Relaxed surfaces of PdSnTi (P63mc)

Miller indices refer to the conventional cell with roughly a = 4.4 Å, c = 42.6 Å. A slab's termination, or an adsorbate's site, needn't be the most stable one. Unless it was free, the lattice is the bulk crystal's, which may come from another functional.

A (0001) slab (12 Pd, 12 Sn and 12 Ti atoms), relaxed in r2SCAN with the first 28 atoms held:
36
Lattice="4.3666 0 0 -2.1833 3.7816 0 0 0 55.5058" pbc="T T F"
Pd 2.183 1.261 11.721
Ti 0 0 12.609
Sn 2.183 1.261 14.394
Pd 0 0 15.277
Ti 0 2.521 16.171
Sn 0 0 17.951
Pd 0 2.521 18.835
Ti 2.183 1.261 19.732
Sn 0 2.521 21.509
Pd 2.183 1.261 22.397
Ti 0 0 23.288
Sn 2.183 1.261 25.076
Pd 0 0 25.929
Ti 0 2.521 26.928
Sn 0 0 28.577
Pd 2.183 1.261 29.443
Ti 0 2.521 30.263
Sn 2.183 1.261 32.087
Pd 0 2.521 32.949
Ti 0 0 33.837
Sn 0 2.521 35.622
Pd 0 0 36.504
Ti 2.183 1.261 37.399
Sn 0 0 39.178
Pd 2.183 1.261 40.063
Ti 0 2.521 40.959
Sn 2.183 1.261 42.737
Pd 0 2.521 43.624
Sn 0 0 7.524
Pd 0 2.521 8.21
Ti 2.183 1.261 9.018
Sn 0 2.521 10.858
Ti 0 0 44.53
Sn 0 2.521 46.3
Pd 0 0 47.259
Ti 2.183 1.261 47.849

A (11-20) slab (60 Pd, 60 Sn and 60 Ti atoms), relaxed in r2SCAN with the first 36 atoms held:
180
Lattice="7.5631 0 0 0 42.4549 0 0 0 23.4331" pbc="T T F"
Pd 0 0.014 11.717
Ti 5.042 1.014 11.717
Sn 0 2.663 11.717
Pd 2.521 3.529 11.717
Ti 5.042 4.348 11.717
Sn 2.521 6.172 11.717
Pd 5.042 7.034 11.717
Ti 0 7.922 11.717
Sn 5.042 9.707 11.717
Pd 0 10.589 11.717
Ti 2.521 11.484 11.717
Sn 0 13.264 11.717
Pd 2.521 14.148 11.717
Ti 5.042 15.045 11.717
Sn 2.521 16.822 11.717
Pd 5.042 17.71 11.717
Ti 0 18.601 11.717
Sn 5.042 20.389 11.717
Pd 0 21.241 11.717
Ti 2.521 22.241 11.717
Sn 0 23.89 11.717
Pd 5.042 24.756 11.717
Ti 2.521 25.576 11.717
Sn 5.042 27.399 11.717
Pd 2.521 28.262 11.717
Ti 0 29.149 11.717
Sn 2.521 30.935 11.717
Pd 0 31.817 11.717
Ti 5.042 32.712 11.717
Sn 0 34.491 11.717
Pd 5.042 35.376 11.717
Ti 2.521 36.272 11.717
Sn 5.042 38.049 11.717
Pd 2.521 38.937 11.717
Ti 0 39.828 11.717
Sn 2.521 41.617 11.717
Sn 7.235 2.79 7.089
Sn 2.293 6.277 7.098
Sn 4.854 9.809 7.133
Sn 7.401 13.37 7.147
Sn 0.329 24.018 7.089
Sn 5.27 27.504 7.098
Sn 2.709 31.036 7.133
Sn 0.162 34.598 7.147
Sn 2.39 16.934 7.153
Sn 5 20.508 7.169
Sn 5.173 38.162 7.153
Sn 2.563 41.735 7.169
Pd 7.47 0.081 7.433
Pd 2.278 3.551 7.436
Pd 0.093 21.309 7.433
Pd 5.285 24.778 7.436
Ti 4.936 1.07 7.548
Ti 4.819 4.364 7.504
Pd 4.936 7.032 7.46
Ti 7.444 7.952 7.509
Pd 7.508 10.597 7.464
Ti 2.442 11.518 7.517
Pd 2.492 14.171 7.466
Ti 4.988 15.094 7.518
Pd 5.048 17.748 7.456
Ti 7.552 18.666 7.516
Ti 2.628 22.297 7.548
Ti 2.744 25.591 7.504
Pd 2.627 28.259 7.46
Ti 0.119 29.179 7.509
Pd 0.055 31.825 7.464
Ti 5.121 32.745 7.517
Pd 5.071 35.398 7.466
Ti 2.575 36.321 7.518
Pd 2.515 38.975 7.456
Ti 0.011 39.893 7.516
Ti 1.141 1.071 9.418
Ti 6.422 22.298 9.418
Pd 3.737 0.004 9.541
Sn 3.657 2.654 9.535
Pd 6.211 3.475 9.547
Ti 1.178 4.341 9.488
Sn 6.27 6.123 9.54
Pd 1.213 7.029 9.53
Ti 3.764 7.905 9.489
Pd 3.755 10.594 9.539
Ti 6.306 11.473 9.488
Pd 6.286 14.165 9.541
Ti 1.275 15.038 9.486
Pd 1.259 17.734 9.539
Ti 3.814 18.589 9.484
Pd 3.826 21.231 9.541
Sn 3.906 23.881 9.535
Pd 1.352 24.703 9.547
Ti 6.385 25.568 9.488
Sn 1.293 27.351 9.54
Pd 6.35 28.256 9.53
Ti 3.799 29.133 9.489
Pd 3.808 31.821 9.539
Ti 1.257 32.701 9.488
Pd 1.277 35.392 9.541
Ti 6.288 36.266 9.486
Pd 6.304 38.961 9.539
Ti 3.749 39.817 9.484
Sn 1.26 9.684 9.555
Sn 3.796 13.248 9.56
Sn 6.332 16.819 9.562
Sn 1.318 20.397 9.574
Sn 6.303 30.911 9.555
Sn 3.767 34.476 9.56
Sn 1.231 38.046 9.562
Sn 6.245 41.624 9.574
Pd 3.737 0.004 13.892
Sn 3.657 2.654 13.898
Pd 6.211 3.475 13.886
Ti 1.178 4.341 13.945
Sn 6.27 6.123 13.894
Pd 1.213 7.029 13.903
Ti 3.764 7.905 13.944
Sn 1.26 9.684 13.878
Pd 3.755 10.594 13.894
Ti 6.306 11.473 13.945
Sn 3.796 13.248 13.873
Pd 6.286 14.165 13.893
Ti 1.275 15.038 13.947
Sn 6.332 16.819 13.871
Pd 1.259 17.734 13.894
Ti 3.814 18.589 13.949
Sn 1.318 20.397 13.859
Pd 3.826 21.231 13.892
Sn 3.906 23.881 13.898
Pd 1.352 24.703 13.886
Ti 6.385 25.568 13.945
Sn 1.293 27.351 13.894
Pd 6.35 28.256 13.903
Ti 3.799 29.133 13.944
Sn 6.303 30.911 13.878
Pd 3.808 31.821 13.894
Ti 1.257 32.701 13.945
Sn 3.767 34.476 13.873
Pd 1.277 35.392 13.893
Ti 6.288 36.266 13.947
Sn 1.231 38.046 13.871
Pd 6.304 38.961 13.894
Ti 3.749 39.817 13.949
Sn 6.245 41.624 13.859
Ti 1.141 1.071 14.016
Ti 6.422 22.298 14.016
Ti 4.936 1.07 15.885
Ti 4.819 4.364 15.929
Ti 7.444 7.952 15.924
Ti 2.442 11.518 15.916
Ti 4.988 15.094 15.915
Ti 7.552 18.666 15.917
Ti 2.628 22.297 15.885
Ti 2.744 25.591 15.929
Ti 0.119 29.179 15.924
Ti 5.121 32.745 15.916
Ti 2.575 36.321 15.915
Ti 0.011 39.893 15.917
Pd 7.47 0.081 16
Pd 2.278 3.551 15.997
Pd 4.936 7.032 15.973
Pd 7.508 10.597 15.97
Pd 2.492 14.171 15.967
Pd 5.048 17.748 15.977
Pd 0.093 21.309 16
Pd 5.285 24.778 15.997
Pd 2.627 28.259 15.973
Pd 0.055 31.825 15.97
Pd 5.071 35.398 15.967
Pd 2.515 38.975 15.977
Sn 7.235 2.79 16.344
Sn 2.293 6.277 16.335
Sn 4.854 9.809 16.3
Sn 7.401 13.37 16.286
Sn 2.39 16.934 16.28
Sn 5 20.508 16.264
Sn 0.329 24.018 16.344
Sn 5.27 27.504 16.335
Sn 2.709 31.036 16.3
Sn 0.162 34.598 16.286
Sn 5.173 38.162 16.28
Sn 2.563 41.735 16.264

A (0001) slab (12 Pd, 12 Sn and 12 Ti atoms), relaxed in r2SCAN with the first 28 atoms held:
36
Lattice="4.3666 0 0 -2.1833 3.7816 0 0 0 55.3315" pbc="T T F"
Pd 0 0 11.768
Ti 2.183 1.261 12.662
Sn 0 0 14.442
Pd 2.183 1.261 15.326
Ti 0 2.521 16.223
Sn 2.183 1.261 18
Pd 0 2.521 18.888
Ti 0 0 19.779
Sn 0 2.521 21.567
Pd 0 0 22.42
Ti 2.183 1.261 23.419
Sn 0 0 25.068
Pd 0 2.521 25.934
Ti 2.183 1.261 26.754
Sn 0 2.521 28.577
Pd 2.183 1.261 29.44
Ti 0 0 30.327
Sn 2.183 1.261 32.113
Pd 0 0 32.995
Ti 0 2.521 33.89
Sn 0 0 35.669
Pd 0 2.521 36.554
Ti 2.183 1.261 37.45
Sn 0 2.521 39.228
Pd 2.183 1.261 40.115
Ti 0 0 41.006
Sn 2.183 1.261 42.795
Pd 0 0 43.647
Sn 2.183 1.261 7.573
Pd 0 2.521 8.259
Ti 0 0 9.068
Sn 0 2.521 10.907
Ti 0 2.521 44.642
Sn 0 0 46.288
Pd 2.183 1.261 47.174
Ti 0 2.521 47.712

A (10-12) slab (36 Pd, 36 Sn and 36 Ti atoms), relaxed in r2SCAN with the first 42 atoms held:
108
Lattice="4.3666 0 0 0 43.1233 0 0 0 25.8786" pbc="T T F"
Sn 0 26.532 10.922
Pd 2.183 5.82 11.073
Pd 0 13.044 11.08
Pd 2.183 20.249 11.083
Pd 0 41.811 11.083
Ti 2.183 35.489 11.237
Sn 0 1.295 11.547
Sn 2.183 8.451 11.542
Sn 0 15.677 11.549
Sn 2.183 22.857 11.547
Pd 2.183 38.113 11.704
Ti 0 31.763 11.853
Sn 2.183 40.75 12.174
Pd 0 34.385 12.321
Ti 0 6.473 12.47
Ti 2.183 13.706 12.478
Ti 0 21.012 12.499
Ti 2.183 28.034 12.47
Sn 0 37.017 12.79
Pd 2.183 1.926 12.94
Pd 0 9.099 12.937
Pd 2.183 16.33 12.945
Pd 2.183 30.661 12.937
Ti 0 24.295 13.084
Sn 2.183 4.529 13.404
Sn 0 11.732 13.407
Sn 2.183 18.968 13.415
Sn 2.183 33.293 13.407
Pd 0 26.939 13.555
Ti 0 42.353 13.74
Sn 0 29.571 14.024
Pd 2.183 23.267 14.181
Ti 0 2.513 14.325
Ti 2.183 9.759 14.335
Ti 0 16.986 14.342
Ti 2.183 38.548 14.342
Sn 2.183 25.869 14.645
Pd 0 5.157 14.796
Pd 2.183 12.381 14.803
Pd 0 19.586 14.806
Pd 2.183 41.147 14.806
Ti 0 34.826 14.96
Pd 0 6.416 7.484
Pd 2.183 13.779 7.504
Sn 2.183 1.14 7.617
Sn 0 23.473 7.847
Sn 0 8.986 7.889
Sn 2.183 16.341 7.915
Ti 0 36.425 8.012
Pd 0 39.332 8.231
Ti 2.183 32.519 8.395
Sn 0 42.205 8.358
Pd 2.183 35.164 8.604
Ti 2.183 7.072 8.746
Ti 0 14.424 8.778
Ti 2.183 21.91 8.885
Ti 0 28.723 8.964
Sn 2.183 37.949 8.982
Pd 0 2.255 9.153
Pd 2.183 9.663 9.228
Ti 2.183 24.937 9.249
Pd 0 31.341 9.163
Pd 0 17.034 9.271
Sn 0 4.942 9.645
Sn 0 19.788 9.558
Sn 2.183 12.314 9.671
Sn 0 33.996 9.669
Pd 2.183 27.583 9.763
Sn 2.183 30.227 10.29
Ti 2.183 43.108 10.294
Ti 2.183 3.071 10.451
Pd 0 23.895 10.505
Ti 0 10.421 10.568
Ti 2.183 17.745 10.573
Ti 0 39.238 10.645
Sn 2.183 0.683 15.234
Sn 0 22.261 15.152
Sn 0 7.72 15.431
Sn 2.183 15.054 15.412
Pd 0 37.48 15.428
Ti 2.183 31.076 15.649
Sn 0 40.139 15.801
Ti 2.183 20.63 16.046
Pd 2.183 33.778 16.014
Ti 0 10.51 16.101
Ti 2.183 5.687 16.183
Ti 2.183 17.922 16.178
Ti 0 13.153 16.273
Ti 0 27.204 16.301
Pd 2.183 8.762 16.591
Pd 0 16.211 16.625
Pd 0 29.909 16.636
Sn 2.183 36.434 16.76
Pd 0 0.93 16.923
Sn 0 32.558 16.875
Ti 2.183 23.321 16.952
Sn 0 3.836 17.173
Pd 2.183 26.034 17.29
Ti 2.183 41.846 17.287
Sn 2.183 11.527 17.449
Sn 2.183 28.707 17.479
Ti 2.183 2.08 17.62
Sn 0 19 17.632
Pd 0 22.106 17.761
Ti 0 38.161 17.837
Sn 0 24.782 18.169
Pd 0 40.797 18.291
Pd 2.183 20.412 18.38

A (10-13) slab (36 Pd, 36 Sn and 36 Ti atoms), relaxed in r2SCAN with the first 38 atoms held:
108
Lattice="4.3666 0 0 2.1833 43.9445 0 0 0 25.3482" pbc="T T F"
Sn 4.367 25.82 10.691
Sn 2.183 22.104 11.003
Pd 4.367 8.278 11.223
Ti 2.183 12.908 11.155
Ti 2.183 42.32 11.187
Sn 2.183 3.685 11.3
Ti 4.367 38.478 11.465
Pd 2.183 15.482 11.843
Ti 4.367 20.186 11.795
Ti 2.183 34.717 11.764
Sn 4.367 10.862 11.913
Ti 4.367 1.598 12.047
Ti 4.367 30.952 12.063
Pd 4.367 41.029 12.146
Ti 2.183 27.185 12.361
Sn 2.183 18.071 12.535
Pd 2.183 37.292 12.452
Pd 4.367 4.192 12.741
Ti 2.183 8.817 12.672
Ti 4.367 23.407 12.656
Pd 4.367 33.526 12.751
Sn 4.367 43.588 12.83
Pd 2.183 29.762 13.05
Sn 2.183 39.88 13.144
Ti 4.367 16.018 13.291
Pd 4.367 26.002 13.35
Sn 4.367 6.775 13.431
Pd 2.183 11.391 13.36
Sn 4.367 36.109 13.441
Pd 2.183 22.29 13.662
Sn 2.183 32.346 13.74
Sn 2.183 13.974 14.05
Pd 4.367 18.569 13.973
Sn 4.367 28.584 14.04
Ti 2.183 4.725 14.188
Pd 4.367 0.155 14.271
Sn 2.183 24.843 14.345
Sn 4.367 21.128 14.657
Sn 4.367 23.047 7.365
Pd 2.183 9.563 7.773
Ti 4.367 14.011 7.754
Sn 4.367 4.226 7.85
Sn 2.183 12.184 8.004
Ti 2.183 39.439 8.063
Ti 4.367 43.25 8.158
Pd 4.367 16.542 8.335
Ti 2.183 21.403 8.267
Ti 4.367 35.666 8.338
Ti 2.183 2.579 8.378
Pd 2.183 41.992 8.52
Ti 2.183 31.908 8.648
Sn 4.367 19.25 8.698
Pd 4.367 38.211 8.723
Ti 2.183 24.375 8.895
Ti 4.367 28.14 8.903
Sn 4.367 0.848 8.974
Pd 2.183 34.468 9.036
Pd 2.183 5.128 9.134
Ti 4.367 9.89 9.102
Pd 4.367 30.702 9.34
Sn 4.367 40.77 9.527
Ti 2.183 17.11 9.626
Pd 2.183 26.947 9.619
Sn 2.183 7.733 9.684
Pd 4.367 12.42 9.726
Sn 2.183 37.054 9.794
Pd 4.367 23.231 10.05
Sn 4.367 33.294 10.092
Pd 2.183 19.55 10.319
Sn 4.367 15.007 10.446
Sn 2.183 29.524 10.385
Ti 4.367 5.746 10.481
Pd 2.183 1.078 10.603
Pd 2.183 7.285 14.897
Ti 4.367 12.014 14.857
Ti 4.367 41.534 14.873
Sn 4.367 2.668 15.053
Ti 2.183 37.563 15.167
Ti 2.183 19.273 15.28
Pd 4.367 14.666 15.461
Ti 4.367 33.73 15.477
Sn 2.183 9.928 15.641
Ti 2.183 0.767 15.685
Ti 2.183 29.881 15.785
Pd 2.183 40.215 15.762
Ti 4.367 5.33 16.05
Ti 4.367 25.985 16.117
Pd 4.367 36.355 16.062
Pd 2.183 3.602 16.361
Ti 4.367 7.946 16.363
Sn 4.367 17.296 16.386
Pd 2.183 32.508 16.373
Ti 2.183 22.052 16.466
Sn 4.367 38.978 16.482
Sn 2.183 42.725 16.633
Pd 4.367 28.64 16.677
Ti 2.183 15.227 16.847
Sn 2.183 35.115 16.827
Pd 4.367 10.651 16.922
Pd 2.183 24.72 16.996
Sn 4.367 31.256 17.125
Pd 4.367 20.759 17.228
Sn 2.183 27.369 17.419
Sn 2.183 6.26 17.485
Pd 2.183 18.384 17.459
Sn 4.367 13.238 17.742
Sn 4.367 23.409 17.784
Pd 4.367 43.582 17.765
